Relaxed surfaces of Hf3Al3C5 (P63/mmc)

Miller indices refer to the conventional cell with roughly a = 3.3 Å, c = 27.3 Å. A slab's termination, or an adsorbate's site, needn't be the most stable one. Unless it was free, the lattice is the bulk crystal's, which may come from another functional.

A (0001) slab (6 Al, 10 C and 6 Hf atoms), relaxed in r2SCAN with the first 14 atoms held:
22
Lattice="3.3186 0 0 -1.6593 2.874 0 0 0 40.3791" pbc="T T F"
Hf 0 0 12.335
C 1.659 0.958 13.696
Hf 0 1.916 14.922
C 0 0 16.47
Al 1.659 0.958 17.17
Al 0 0 19.183
C 1.659 0.958 19.183
Al 1.659 0.958 21.196
C 0 0 21.896
Hf 0 1.916 23.444
C 1.659 0.958 24.67
Hf 0 0 26.031
C 0 1.916 27.392
Hf 1.659 0.958 28.618
Al 0 1.916 7.548
C 0 0 8.124
Hf 1.659 0.958 9.786
C 0 1.916 10.975
C 0 0 30.029
Al 0 1.916 30.918
C 0 1.916 32.887
Al 0 0 33.096
